Relaxed point defects in Nd3HoO6 (R-3)

Each is one defect in a periodic cell, named by the atoms that it adds and removes. Nearby atoms may have rearranged, and its site needn't be the most stable one. Unless it was free, the lattice is the bulk crystal's, which may come from another functional.

Nd in place of one O atom (Ho6Nd19O35, charge -3, atomic moments summing to 1 μB), relaxed in r2SCAN:
60
Lattice="4.9775 -8.6212 0 -4.9775 -8.6212 0 0 0 -11.5858" pbc="T T T"
Ho 0.016 -0.074 -11.474
O -1.213 -12.789 -10.814
O 1.991 -11.682 -10.77
O -0.723 -9.606 -10.775
Nd 0.95 -8.017 -10.285
O -3.791 -7.261 -10.187
Nd -2.393 -5.392 -10.226
Nd 1.54 -3.737 -10.124
O 3.321 -8.395 -9.959
O 0.658 -1.583 -9.965
Nd -0.755 -14.739 -9.563
Ho 0.049 -11.362 -9.626
O -0.993 -7.095 -9.306
O 1.79 -5.999 -9.26
O -0.63 -4.179 -9.239
Nd 3.455 -10.668 -9.095
Nd -2.5 -8.883 -9.067
O 0.851 -13.247 -8.642
O -1.92 -11.164 -8.578
O 1.241 -9.851 -8.436
Ho 0.024 -5.775 -7.819
Nd 2.826 -7.879 -7.582
O 3.741 -10.169 -6.802
O -2.891 -8.872 -6.792
O 0.664 -7.419 -6.457
O -1.756 -5.551 -6.536
O 1.015 -4.305 -6.542
Nd 0.89 -13.86 -6.377
Nd -2.409 -11.149 -6.313
Nd 1.435 -9.745 -5.886
Ho -4.875 -8.734 -5.404
O -1.116 -12.871 -5.277
Nd -1.436 -7.62 -5.284
Nd -0.924 -3.585 -5.274
O 1.688 -12.006 -5.181
O -0.781 -9.909 -5.093
Nd 2.165 -5.847 -5.134
O 2.937 -8.087 -4.971
O 0.91 -2.104 -4.755
O -3.714 -6.93 -4.742
Ho -0.064 -11.614 -3.821
O -1.325 -7.407 -2.953
O -0.807 -3.827 -2.958
O 2.085 -6.057 -2.862
O 1.13 -10.124 -2.604
Nd 2.741 -8.338 -2.537
Nd 0.851 -2.169 -2.459
O 0.577 -13.155 -2.359
O -1.741 -11.267 -2.394
Nd -3.574 -6.782 -2.412
Ho -0.015 -5.758 -2.031
Nd 2.437 -11.841 -1.479
Nd -0.919 -9.219 -1.49
Nd -1.581 -13.434 -1.4
O -0.691 -15.631 -1.151
O 3.869 -10.033 -1.177
O -3.226 -8.898 -1.224
O 0.782 -7.614 -0.91
O -1.983 -5.488 -0.879
O 1.139 -4.182 -0.776

Nd in place of one O atom (Ho6Nd19O35, charge +2, atomic moments summing to 0.7 μB), loosely relaxed in r2SCAN:
60
Lattice="4.9775 -8.6212 0 -4.9775 -8.6212 0 0 0 -11.5858" pbc="T T T"
O -1.17 -12.846 -10.812
O 2.026 -11.681 -10.756
O -0.753 -9.606 -10.766
Nd 0.877 -8.014 -10.289
O -3.789 -7.257 -10.306
Nd -2.358 -5.383 -10.191
Nd 1.572 -3.74 -10.091
O 0.664 -1.596 -10.096
O 3.307 -8.367 -10.007
Nd -0.692 -14.734 -9.609
Ho 0.058 -11.37 -9.62
Nd 3.495 -10.673 -9.163
O -0.998 -7.085 -9.21
O -0.578 -4.165 -9.16
Nd -2.516 -8.907 -9.122
O 1.828 -6.017 -9.062
O 0.866 -13.282 -8.611
O -1.921 -11.18 -8.536
O 1.273 -9.818 -8.443
Nd 2.719 -7.817 -7.714
Ho -0.009 -5.735 -7.725
O 3.741 -10.094 -6.874
O -2.973 -8.876 -6.822
O 0.73 -7.363 -6.358
Nd 0.958 -13.827 -6.334
Nd -2.446 -11.17 -6.287
O -1.693 -5.542 -6.309
O 1.033 -4.387 -6.267
Nd 1.401 -9.734 -6.006
Ho -4.865 -8.71 -5.609
O -1.057 -12.903 -5.329
Nd -1.512 -7.695 -5.282
Nd -0.945 -3.498 -5.279
O 1.696 -11.886 -5.208
O -0.749 -9.941 -5.175
Nd 2.364 -5.941 -5.113
O 2.975 -8.294 -4.777
O -3.776 -7.024 -4.667
O 0.776 -1.91 -4.65
Ho -0.061 -11.617 -3.808
O -1.228 -7.343 -3.014
O -0.791 -3.937 -3.031
O 1.958 -5.972 -2.941
O 1.057 -10.141 -2.534
O 0.6 -13.123 -2.357
O -1.74 -11.306 -2.414
Nd 2.523 -8.295 -2.426
Nd -3.483 -6.674 -2.368
Nd 0.92 -2.349 -2.375
Ho -0.044 -5.746 -1.908
Nd 2.427 -11.824 -1.463
Nd -0.967 -9.234 -1.503
O -3.304 -8.9 -1.453
Nd -1.554 -13.449 -1.409
O 3.892 -9.979 -1.445
O -0.698 -15.652 -1.306
O 0.78 -7.62 -0.904
O -1.993 -5.485 -0.854
O 1.16 -4.182 -0.755
Ho 0.013 -0.075 -0.003

Nd in place of one O atom (Ho6Nd19O35, charge +4, atomic moments summing to 0.4 μB), loosely relaxed in r2SCAN:
60
Lattice="4.9775 -8.6212 0 -4.9775 -8.6212 0 0 0 -11.5858" pbc="T T T"
Nd 0.924 -13.943 -11.543
Ho 0.02 -0.081 -11.541
O -1.149 -13.091 -10.923
O -0.813 -9.689 -10.766
O 1.93 -12.039 -10.7
O 3.281 -8.414 -10.183
Nd 0.911 -8.07 -10.206
O -3.912 -7.171 -10.169
Nd 1.502 -3.777 -10.221
O 0.651 -1.579 -10.198
Ho -0.061 -11.435 -9.571
O 1.733 -5.987 -9.29
Nd 3.457 -10.582 -9.184
Nd -2.503 -9.017 -9.176
Nd -2.284 -5.429 -9.093
Nd -1.047 -15.056 -9.036
O -0.933 -7.257 -8.954
O -0.473 -4.089 -9.018
O -2.028 -11.302 -8.582
O 1.224 -9.941 -8.597
O 0.575 -13.354 -8.472
Ho 0.333 -5.799 -7.659
O 3.749 -10.243 -6.946
O -3.015 -8.948 -6.943
O -0.87 -15.443 -6.838
O -1.8 -5.488 -6.771
Nd -2.459 -11.219 -6.264
Nd 1.534 -9.581 -6.279
Nd 0.8 -13.77 -6.191
O 0.715 -7.385 -6.241
O 1.106 -4.473 -6.161
Ho -0.021 -0.062 -5.853
Nd -1.493 -7.763 -5.521
Nd -0.945 -3.485 -5.415
O -0.644 -9.941 -5.324
O 1.698 -11.783 -5.226
Nd 2.477 -6.159 -5.186
O -1.087 -12.9 -5.115
O -3.73 -7.043 -4.877
O 0.74 -1.872 -4.794
O 3.011 -8.467 -4.641
Ho -0.003 -11.448 -3.847
O -1.203 -7.338 -3.198
O -0.812 -3.861 -3.119
O 1.972 -6.077 -2.957
Nd -3.361 -6.729 -2.707
Nd 0.859 -2.188 -2.552
O -1.799 -11.171 -2.504
Nd 2.392 -8.361 -2.416
O 1.03 -10.18 -2.345
O 0.565 -13.154 -2.203
Ho -0.071 -5.76 -1.984
Nd -1.787 -13.284 -1.644
Nd 2.603 -11.78 -1.534
O -3.363 -8.722 -1.534
O 3.902 -9.868 -1.45
Nd -1.012 -9.177 -1.438
O -2.04 -5.523 -1.027
O 0.669 -7.589 -0.871
O 1.072 -4.055 -0.923

Nd in place of one O atom (Ho6Nd19O35, charge -2, atomic moments summing to 0.6 μB), relaxed in r2SCAN:
60
Lattice="4.9775 -8.6212 0 -4.9775 -8.6212 0 0 0 -11.5858" pbc="T T T"
Ho 0.009 -0.057 -11.508
O -1.219 -12.82 -10.817
O 1.988 -11.684 -10.806
O -0.751 -9.603 -10.789
Nd 0.928 -8.022 -10.253
O -3.803 -7.249 -10.221
Nd -2.399 -5.382 -10.204
Nd 1.532 -3.742 -10.11
O 3.317 -8.379 -9.976
O 0.645 -1.583 -10.012
Ho 0.042 -11.362 -9.644
Nd -0.765 -14.743 -9.529
O -1.014 -7.091 -9.247
O 1.774 -6.001 -9.22
O -0.637 -4.168 -9.18
Nd 3.438 -10.65 -9.127
Nd -2.521 -8.893 -9.098
O 0.868 -13.243 -8.635
O -1.937 -11.175 -8.598
O 1.227 -9.835 -8.459
Ho 0.02 -5.769 -7.773
Nd 2.8 -7.887 -7.576
O 3.73 -10.161 -6.812
O -2.903 -8.885 -6.814
Nd 0.925 -13.853 -6.37
O -1.706 -5.541 -6.404
O 1.015 -4.339 -6.427
Nd -2.398 -11.158 -6.329
O 0.658 -7.372 -6.338
Nd 1.444 -9.73 -5.818
Ho -4.889 -8.739 -5.423
O -1.071 -12.875 -5.303
Nd -1.492 -7.691 -5.321
Nd -0.952 -3.47 -5.308
O 1.673 -12.004 -5.181
Nd 2.27 -5.837 -5.157
O -0.799 -9.933 -5.102
O 2.967 -8.053 -4.972
O 0.956 -2.065 -4.754
O -3.734 -6.958 -4.73
Ho -0.068 -11.617 -3.816
O -1.252 -7.344 -3.011
O -0.732 -3.961 -3.038
O 1.996 -6.033 -2.906
O 1.107 -10.117 -2.609
Nd 2.721 -8.352 -2.554
Nd 0.859 -2.207 -2.467
O 0.586 -13.151 -2.354
O -1.745 -11.284 -2.385
Nd -3.541 -6.753 -2.416
Ho -0.005 -5.772 -1.892
Nd 2.462 -11.85 -1.517
Nd -0.92 -9.217 -1.503
Nd -1.58 -13.447 -1.402
O -3.235 -8.88 -1.299
O -0.69 -15.642 -1.238
O 3.885 -10.043 -1.218
O 0.797 -7.635 -0.889
O -1.989 -5.492 -0.864
O 1.135 -4.176 -0.762

Nd in place of one O atom (Ho6Nd19O35, charge -4, atomic moments summing to 0.6 μB), loosely relaxed in r2SCAN:
60
Lattice="4.9775 -8.6212 0 -4.9775 -8.6212 0 0 0 -11.5858" pbc="T T T"
Ho 0.002 -0.056 -11.482
O -1.205 -12.807 -10.785
O 1.979 -11.674 -10.802
O -0.735 -9.606 -10.787
Nd 0.945 -8.024 -10.278
O -3.815 -7.23 -10.208
Nd -2.407 -5.374 -10.249
Nd 1.537 -3.727 -10.117
O 3.321 -8.393 -9.952
O 0.649 -1.574 -9.968
Ho 0.053 -11.346 -9.627
Nd -0.782 -14.741 -9.497
O -1.01 -7.087 -9.332
O 1.771 -5.998 -9.27
O -0.637 -4.178 -9.261
Nd 3.438 -10.664 -9.093
Nd -2.528 -8.861 -9.064
O 0.865 -13.226 -8.652
O -1.922 -11.141 -8.598
O 1.243 -9.803 -8.488
Ho 0.007 -5.772 -7.829
Nd 2.799 -7.916 -7.531
O 3.727 -10.164 -6.828
O -2.855 -8.889 -6.787
O -1.761 -5.559 -6.554
O 1.01 -4.295 -6.585
O 0.665 -7.419 -6.474
Nd 0.897 -13.849 -6.383
Nd -2.383 -11.165 -6.332
Nd 1.506 -9.733 -5.674
Ho -4.822 -8.75 -5.389
O -1.13 -12.891 -5.285
Nd -1.404 -7.629 -5.27
Nd -0.927 -3.574 -5.252
O 1.678 -12.066 -5.102
O -0.784 -9.942 -5.077
O 3.052 -7.956 -5.058
Nd 2.12 -5.827 -5.133
O -3.695 -6.921 -4.773
O 0.943 -2.161 -4.767
Ho -0.095 -11.656 -3.808
O -0.775 -3.841 -2.956
O -1.349 -7.405 -2.937
O 2.086 -6.041 -2.851
O 1.112 -10.132 -2.649
Nd 2.774 -8.338 -2.594
Nd 0.846 -2.138 -2.468
O -1.751 -11.283 -2.361
Nd -3.599 -6.811 -2.443
O 0.557 -13.172 -2.326
Ho -0.013 -5.776 -2.026
Nd 2.445 -11.839 -1.527
Nd -0.91 -9.219 -1.505
Nd -1.592 -13.453 -1.37
O -0.695 -15.64 -1.177
O 3.865 -10.033 -1.173
O -3.216 -8.898 -1.191
O 0.777 -7.625 -0.908
O -1.981 -5.476 -0.885
O 1.134 -4.207 -0.744

Ho in place of one O atom (Ho7Nd18O35, charge +1, atomic moments summing to 1.7 μB), loosely relaxed in r2SCAN:
60
Lattice="4.9775 -8.6212 0 -4.9775 -8.6212 0 0 0 -11.5858" pbc="T T T"
O -1.206 -12.937 -10.884
O 1.903 -11.906 -10.779
O -0.795 -9.665 -10.737
Nd 0.96 -8.061 -10.174
O -3.903 -7.142 -10.239
Nd 1.541 -3.735 -10.188
O 0.665 -1.542 -10.201
O 3.304 -8.444 -10.043
Nd -2.23 -5.419 -9.813
Ho -0.009 -11.451 -9.593
Nd 3.481 -10.582 -9.154
Nd -2.522 -8.974 -9.178
O 1.723 -5.964 -9.236
Nd -1.021 -15.014 -9.103
O -0.942 -7.219 -9.042
O -0.483 -4.078 -9.046
O 0.745 -13.381 -8.582
O 1.232 -9.936 -8.559
O -1.983 -11.261 -8.537
Ho 0.153 -5.775 -7.684
O -0.808 -15.459 -6.885
O 3.769 -10.261 -6.902
O -2.996 -8.926 -6.912
O -1.702 -5.533 -6.441
Nd 0.926 -13.812 -6.302
Nd 1.534 -9.582 -6.269
O 0.7 -7.386 -6.278
Nd -2.444 -11.198 -6.249
O 1.114 -4.451 -6.215
Ho -0.005 -0.054 -5.82
Nd -1.486 -7.75 -5.406
O 1.71 -11.793 -5.265
O -0.619 -9.955 -5.301
Nd 2.485 -6.146 -5.264
Nd -0.939 -3.512 -5.346
O -1.037 -12.919 -5.22
O -3.76 -7.052 -4.842
O 2.998 -8.444 -4.676
O 0.753 -1.876 -4.734
Ho 0.017 -11.53 -3.84
O -1.158 -7.409 -3.106
O -0.858 -3.929 -3.053
O 1.84 -6.055 -3.04
Nd -3.364 -6.725 -2.625
O -1.788 -11.216 -2.543
Nd 0.857 -2.235 -2.471
O 1.025 -10.185 -2.372
Nd 2.387 -8.318 -2.437
O 0.604 -13.115 -2.234
Ho -0.125 -5.784 -1.905
Nd -1.826 -13.374 -1.647
Nd 2.518 -11.787 -1.456
O -3.317 -8.841 -1.521
O 3.876 -9.882 -1.449
Nd -0.998 -9.233 -1.436
O 1.029 -4.104 -0.862
O 0.668 -7.6 -0.833
O -2.087 -5.555 -0.758
Ho 0.599 -13.973 -0.082
Ho -0.016 -17.196 -0.02

Ho in place of one O atom (Ho7Nd18O35, charge +3), relaxed in r2SCAN:
60
Lattice="4.9775 -8.6212 0 -4.9775 -8.6212 0 0 0 -11.5858" pbc="T T T"
Ho 0.016 -0.054 -11.577
O -1.137 -12.875 -10.779
O -0.742 -9.617 -10.782
O 2.036 -11.665 -10.725
Nd 0.832 -8 -10.374
O -3.805 -7.23 -10.267
Nd -2.336 -5.375 -10.203
Nd 1.585 -3.712 -10.101
O 0.681 -1.588 -10.092
O 3.291 -8.346 -9.935
Nd -0.664 -14.705 -9.551
Ho 0.076 -11.351 -9.595
Nd 3.525 -10.676 -9.165
O -0.972 -7.073 -9.235
O -0.529 -4.171 -9.165
Nd -2.507 -8.901 -9.118
O 1.899 -6.107 -8.969
O 0.884 -13.27 -8.595
O -1.913 -11.176 -8.535
O 1.284 -9.737 -8.395
Ho 2.54 -7.883 -7.881
Ho 0.002 -5.728 -7.713
O 3.676 -10.006 -6.917
O -2.98 -8.878 -6.835
O 0.853 -7.413 -6.467
Nd 0.976 -13.825 -6.317
Nd -2.441 -11.175 -6.283
O -1.661 -5.568 -6.291
O 1.04 -4.403 -6.246
Nd 1.446 -9.75 -5.911
Ho -4.915 -8.698 -5.671
O -1.039 -12.922 -5.352
Nd -1.541 -7.713 -5.293
Nd -0.922 -3.514 -5.25
O 1.705 -11.894 -5.201
O -0.718 -9.948 -5.187
Nd 2.402 -5.977 -5.148
O 2.98 -8.343 -4.7
O -3.793 -7.022 -4.702
O 0.748 -1.895 -4.681
Ho -0.081 -11.644 -3.794
O -1.252 -7.339 -3.041
O 1.96 -5.975 -2.961
O -0.804 -3.917 -3.025
O 1.05 -10.15 -2.553
O -1.762 -11.307 -2.428
Nd 2.528 -8.296 -2.406
Nd -3.497 -6.67 -2.383
Nd 0.902 -2.329 -2.381
O 0.587 -13.129 -2.349
Ho -0.051 -5.736 -1.94
Nd 2.415 -11.817 -1.451
Nd -0.987 -9.236 -1.539
Nd -1.57 -13.455 -1.405
O 3.885 -9.979 -1.393
O -3.318 -8.888 -1.443
O -0.706 -15.642 -1.276
O 0.742 -7.611 -0.947
O -1.999 -5.486 -0.862
O 1.158 -4.18 -0.753

Ho in place of one O atom (Ho7Nd18O35, charge +5), loosely relaxed in r2SCAN:
60
Lattice="4.9775 -8.6212 0 -4.9775 -8.6212 0 0 0 -11.5858" pbc="T T T"
Ho 0.984 -13.844 -11.562
Ho 0.04 -0.1 -11.497
O -1.06 -13.214 -10.954
O -0.821 -9.714 -10.77
O 1.902 -12.099 -10.723
O -3.951 -7.047 -10.331
O 3.294 -8.395 -10.205
Nd 0.914 -8.078 -10.196
Nd 1.491 -3.794 -10.204
O 0.659 -1.569 -10.191
Ho -0.05 -11.465 -9.575
O 1.73 -5.987 -9.299
Nd 3.458 -10.582 -9.17
Nd -2.484 -9.033 -9.171
Nd -1.034 -15.026 -9.051
Nd -2.288 -5.438 -9.113
O -0.941 -7.273 -8.956
O -0.48 -4.084 -9.034
O -2.029 -11.313 -8.605
O 1.231 -9.962 -8.621
O 0.59 -13.34 -8.443
Ho 0.329 -5.806 -7.657
O 3.745 -10.254 -6.95
O -3.014 -8.96 -6.958
O -0.872 -15.432 -6.831
O -1.796 -5.493 -6.773
Nd -2.47 -11.235 -6.275
Nd 1.532 -9.591 -6.295
O 0.725 -7.397 -6.252
Nd 0.803 -13.776 -6.181
O 1.107 -4.488 -6.156
Ho -0.021 -0.058 -5.867
Nd -1.489 -7.769 -5.551
Nd -0.947 -3.496 -5.415
O -0.645 -9.951 -5.328
O 1.697 -11.787 -5.179
Nd 2.48 -6.166 -5.168
O -1.096 -12.905 -5.09
O -3.714 -7.06 -4.884
O 0.735 -1.877 -4.81
O 3 -8.49 -4.653
Ho -0.032 -11.434 -3.872
O -1.137 -7.306 -3.209
O -0.81 -3.857 -3.103
O 2.056 -6.104 -2.882
Nd -3.254 -6.698 -2.737
Nd 0.825 -2.145 -2.579
O -1.832 -11.119 -2.507
Nd 2.3 -8.425 -2.463
O 0.977 -10.237 -2.301
O 0.518 -13.286 -2.075
Ho -0.049 -5.746 -1.94
Nd -1.812 -13.184 -1.631
O -3.424 -8.642 -1.567
Nd 2.624 -11.778 -1.53
O 3.868 -9.803 -1.456
Nd -1.04 -9.162 -1.412
O -2.042 -5.514 -0.983
O 0.659 -7.604 -0.861
O 1.049 -4.004 -0.906

Ho in place of one O atom (Ho7Nd18O35, charge -1), loosely relaxed in r2SCAN:
60
Lattice="4.9775 -8.6212 0 -4.9775 -8.6212 0 0 0 -11.5858" pbc="T T T"
Ho -0.008 -0.015 -11.539
O -1.153 -12.969 -10.903
O -0.781 -9.664 -10.762
O 1.93 -11.873 -10.732
Nd 0.981 -8.065 -10.21
O -3.9 -7.136 -10.183
Nd 1.563 -3.73 -10.226
O 0.681 -1.551 -10.129
O 3.321 -8.445 -10.006
Nd -2.215 -5.422 -9.767
Ho 0.002 -11.431 -9.609
O 1.753 -5.958 -9.281
Nd -2.51 -8.943 -9.16
Nd -1.005 -15.034 -9.064
Nd 3.496 -10.601 -9.127
O -0.416 -4.047 -9.051
O -0.879 -7.263 -9.042
O 0.697 -13.368 -8.597
O 1.232 -9.926 -8.585
O -1.958 -11.253 -8.545
Ho 0.171 -5.767 -7.737
O 3.752 -10.273 -6.869
O -2.987 -8.919 -6.891
O -0.797 -15.458 -6.841
O -1.698 -5.494 -6.55
Nd 0.927 -13.785 -6.331
Nd -2.451 -11.193 -6.264
Nd 1.499 -9.607 -6.289
O 0.688 -7.382 -6.319
O 1.12 -4.461 -6.231
Ho 4.948 -8.642 -5.631
Nd -1.465 -7.731 -5.432
Nd -0.937 -3.519 -5.37
O -1.04 -12.897 -5.27
O 1.699 -11.805 -5.272
O -0.638 -9.952 -5.284
Nd 2.473 -6.146 -5.262
O -3.632 -6.966 -4.93
O 2.829 -8.499 -4.771
O 0.767 -1.945 -4.788
Ho 0.011 -11.549 -3.828
O -1.278 -7.402 -3.107
O 1.783 -6.094 -3.059
O -0.853 -3.891 -3.064
Nd -3.572 -6.81 -2.697
O -1.806 -11.185 -2.559
Nd 2.519 -8.324 -2.492
Nd 0.828 -2.135 -2.499
O 1.062 -10.199 -2.407
O 0.59 -13.146 -2.244
Ho -0.174 -5.779 -1.91
Nd -1.832 -13.397 -1.676
Nd -0.972 -9.207 -1.461
Nd 2.511 -11.816 -1.446
O 3.847 -9.957 -1.281
O -3.268 -8.823 -1.336
O 0.994 -4.099 -0.864
O 0.671 -7.587 -0.85
O -2.083 -5.528 -0.684
Ho 0.627 -13.954 -0.059

Ho in place of one O atom (Ho7Nd18O35, charge -3, atomic moments summing to 0.9 μB), loosely relaxed in r2SCAN:
60
Lattice="4.9775 -8.6212 0 -4.9775 -8.6212 0 0 0 -11.5858" pbc="T T T"
Ho -0.005 -0.052 -11.473
O -1.19 -12.83 -10.759
O 1.981 -11.689 -10.787
O -0.693 -9.616 -10.792
Nd 0.971 -8.014 -10.313
Nd -2.404 -5.39 -10.255
O -3.831 -7.242 -10.144
Nd 1.544 -3.739 -10.105
O 0.663 -1.59 -9.981
O 3.342 -8.385 -9.833
Ho 0.071 -11.347 -9.61
Nd -0.781 -14.75 -9.492
O -0.985 -7.088 -9.367
O -0.624 -4.193 -9.272
O 1.812 -6.056 -9.173
Nd 3.465 -10.682 -9.124
Nd -2.479 -8.884 -9.105
O 0.85 -13.245 -8.626
O -1.907 -11.155 -8.595
O 1.288 -9.751 -8.476
Ho -0.007 -5.772 -7.835
Ho 2.716 -8.01 -7.505
O 3.708 -10.01 -6.908
O -2.867 -8.852 -6.835
O 0.739 -7.429 -6.575
O 1.01 -4.301 -6.581
O -1.742 -5.556 -6.531
Nd 0.927 -13.857 -6.35
Nd -2.409 -11.142 -6.335
Nd 1.462 -9.739 -5.615
Ho -4.837 -8.727 -5.406
O -1.134 -12.906 -5.331
Nd -1.378 -7.636 -5.263
O 3.058 -7.957 -5.156
Nd -0.928 -3.578 -5.247
O 1.681 -12.065 -5.121
O -0.825 -9.952 -5.07
Nd 2.12 -5.85 -5.14
O -3.674 -6.928 -4.773
O 0.91 -2.12 -4.779
Ho -0.122 -11.672 -3.812
O -0.774 -3.835 -2.954
O -1.374 -7.398 -2.934
O 2.094 -5.999 -2.877
O 1.114 -10.159 -2.683
Nd 2.74 -8.323 -2.609
Nd 0.84 -2.126 -2.465
O -1.768 -11.276 -2.367
Nd -3.61 -6.802 -2.439
O 0.55 -13.171 -2.327
Ho -0.015 -5.773 -2.033
Nd 2.437 -11.844 -1.522
Nd -0.911 -9.214 -1.525
Nd -1.598 -13.44 -1.362
O 3.841 -10.01 -1.178
O -3.224 -8.89 -1.168
O -0.724 -15.622 -1.114
O 0.797 -7.629 -0.93
O -1.981 -5.477 -0.881
O 1.133 -4.227 -0.72

Ho in place of one O atom (Ho7Nd18O35, charge +2, atomic moments summing to 0.9 μB), loosely relaxed in r2SCAN:
60
Lattice="4.9775 -8.6212 0 -4.9775 -8.6212 0 0 0 -11.5858" pbc="T T T"
Ho -0.008 -0.046 -11.579
O -1.177 -13.042 -10.864
O 1.876 -11.91 -10.796
O -0.808 -9.679 -10.741
O -3.954 -7.123 -10.299
Nd 0.942 -8.069 -10.173
Nd 1.543 -3.759 -10.173
O 0.667 -1.562 -10.167
O 3.295 -8.428 -10.117
Nd -2.223 -5.423 -9.806
Ho -0.012 -11.443 -9.572
Nd -2.52 -8.978 -9.165
O 1.73 -5.98 -9.231
Nd -1.014 -15.038 -9.066
Nd 3.475 -10.587 -9.146
O -0.488 -4.078 -9.051
O -0.952 -7.225 -9.043
O 0.749 -13.393 -8.596
O 1.235 -9.937 -8.562
O -1.981 -11.262 -8.541
Ho 0.153 -5.78 -7.679
O -0.798 -15.456 -6.869
O 3.774 -10.248 -6.91
O -2.991 -8.92 -6.907
O -1.703 -5.535 -6.444
Nd 0.936 -13.802 -6.305
Nd 1.541 -9.575 -6.265
O 0.703 -7.385 -6.273
Nd -2.44 -11.201 -6.249
O 1.117 -4.45 -6.222
Ho -0.001 -0.058 -5.818
Nd -1.479 -7.751 -5.407
Nd -0.935 -3.513 -5.352
O 1.714 -11.79 -5.269
O -0.613 -9.95 -5.298
Nd 2.485 -6.137 -5.259
O -1.03 -12.918 -5.212
O -3.748 -7.048 -4.812
O 3.008 -8.438 -4.665
O 0.758 -1.877 -4.743
Ho 0.023 -11.518 -3.852
O -1.213 -7.374 -3.09
O -0.845 -3.921 -3.056
O 1.848 -6.052 -3.029
Nd -3.409 -6.73 -2.64
O -1.787 -11.203 -2.541
Nd 0.861 -2.235 -2.494
O 1.024 -10.175 -2.375
Nd 2.392 -8.318 -2.438
O 0.606 -13.122 -2.223
Ho -0.125 -5.77 -1.904
Nd -1.826 -13.348 -1.663
Nd 2.531 -11.773 -1.47
O 3.882 -9.885 -1.465
O -3.339 -8.81 -1.522
Nd -1 -9.222 -1.437
O 1.039 -4.094 -0.853
O 0.677 -7.595 -0.837
O -2.103 -5.536 -0.761
Ho 0.621 -13.924 -0.079

Ho in place of one O atom (Ho7Nd18O35, charge +4, atomic moments summing to 0.4 μB), loosely relaxed in r2SCAN:
60
Lattice="4.9775 -8.6212 0 -4.9775 -8.6212 0 0 0 -11.5858" pbc="T T T"
Ho -4.952 -8.66 -11.552
O -1.074 -13.151 -10.928
O -0.805 -9.695 -10.76
O 1.878 -12.128 -10.73
O -3.925 -7.032 -10.28
O 3.298 -8.395 -10.174
Nd 0.921 -8.065 -10.2
Nd 1.506 -3.767 -10.217
O 0.663 -1.541 -10.199
Ho -0.046 -11.457 -9.579
O 1.734 -5.97 -9.294
Nd 3.475 -10.564 -9.176
Nd -2.492 -9.012 -9.185
Nd -1.03 -15.015 -9.057
Nd -2.31 -5.415 -9.145
O -0.478 -4.076 -9.051
O -0.942 -7.244 -8.983
O -2.023 -11.291 -8.593
O 1.242 -9.952 -8.613
O 0.584 -13.321 -8.42
Ho 0.308 -5.797 -7.672
O 3.754 -10.248 -6.947
O -3.009 -8.949 -6.949
O -0.857 -15.441 -6.842
O -1.798 -5.487 -6.77
Nd -2.457 -11.223 -6.266
Nd 1.531 -9.59 -6.284
O 0.709 -7.392 -6.262
Nd 0.813 -13.777 -6.175
O 1.103 -4.473 -6.177
Ho -0.018 -0.059 -5.854
Nd -1.494 -7.763 -5.511
Nd -0.944 -3.491 -5.406
O -0.644 -9.945 -5.314
O 1.702 -11.78 -5.203
Nd 2.471 -6.162 -5.2
O -1.091 -12.906 -5.099
O -3.727 -7.059 -4.861
O 0.742 -1.879 -4.791
O 3.003 -8.472 -4.653
Ho -0.011 -11.451 -3.839
O -1.205 -7.344 -3.179
O -0.82 -3.879 -3.104
O 1.945 -6.083 -2.965
Nd -3.365 -6.746 -2.682
O -1.8 -11.192 -2.486
Nd 0.859 -2.2 -2.545
Nd 2.386 -8.365 -2.425
O 1.03 -10.189 -2.339
O 0.558 -13.162 -2.135
Ho -0.094 -5.772 -1.955
Nd -1.795 -13.313 -1.639
Nd 2.604 -11.783 -1.524
O -3.357 -8.751 -1.54
O 3.9 -9.862 -1.437
Nd -1.009 -9.191 -1.428
O -2.092 -5.542 -0.987
O 0.674 -7.597 -0.863
O 1.071 -4.068 -0.907
Ho 0.91 -13.886 -0.022

Ho in place of one O atom (Ho7Nd18O35, charge -2, atomic moments summing to 1.4 μB), loosely relaxed in r2SCAN:
60
Lattice="4.9775 -8.6212 0 -4.9775 -8.6212 0 0 0 -11.5858" pbc="T T T"
Ho -0.009 -0.051 -11.492
O -1.186 -12.84 -10.751
O 1.988 -11.679 -10.781
O -0.707 -9.616 -10.79
Nd 0.962 -8.019 -10.31
O -3.828 -7.241 -10.189
Nd -2.405 -5.381 -10.249
Nd 1.552 -3.734 -10.105
O 0.67 -1.587 -10.013
O 3.341 -8.381 -9.856
Ho 0.071 -11.347 -9.598
Nd -0.774 -14.759 -9.484
O -0.992 -7.082 -9.36
O -0.615 -4.187 -9.272
O 1.813 -6.06 -9.16
Nd 3.474 -10.676 -9.127
Nd -2.489 -8.878 -9.105
O 0.851 -13.254 -8.615
O -1.914 -11.15 -8.585
O 1.294 -9.742 -8.474
Ho -0.013 -5.766 -7.829
Ho 2.698 -7.997 -7.51
O 3.727 -9.985 -6.916
O -2.909 -8.851 -6.828
O 0.74 -7.422 -6.565
O 1 -4.294 -6.553
O -1.743 -5.565 -6.505
Nd 0.931 -13.869 -6.339
Nd -2.421 -11.143 -6.329
Nd 1.46 -9.742 -5.636
Ho -4.83 -8.739 -5.461
O -1.138 -12.913 -5.334
Nd -1.371 -7.639 -5.251
Nd -0.934 -3.578 -5.236
O 1.678 -12.067 -5.121
O -0.829 -9.955 -5.075
O 3.064 -7.964 -5.127
Nd 2.114 -5.847 -5.126
O -3.688 -6.962 -4.723
O 0.895 -2.078 -4.725
Ho -0.119 -11.672 -3.821
O -1.354 -7.398 -2.924
O 2.093 -5.988 -2.867
O -0.789 -3.849 -2.948
O 1.097 -10.154 -2.675
Nd 2.69 -8.315 -2.605
O -1.761 -11.297 -2.359
Nd -3.567 -6.752 -2.398
Nd 0.873 -2.22 -2.404
O 0.562 -13.154 -2.317
Ho -0.013 -5.781 -2.047
Nd 2.43 -11.826 -1.514
Nd -0.911 -9.227 -1.524
Nd -1.573 -13.449 -1.354
O -3.256 -8.901 -1.251
O -0.7 -15.641 -1.185
O 3.855 -9.995 -1.234
O 0.835 -7.652 -0.951
O -1.996 -5.488 -0.894
O 1.141 -4.171 -0.758
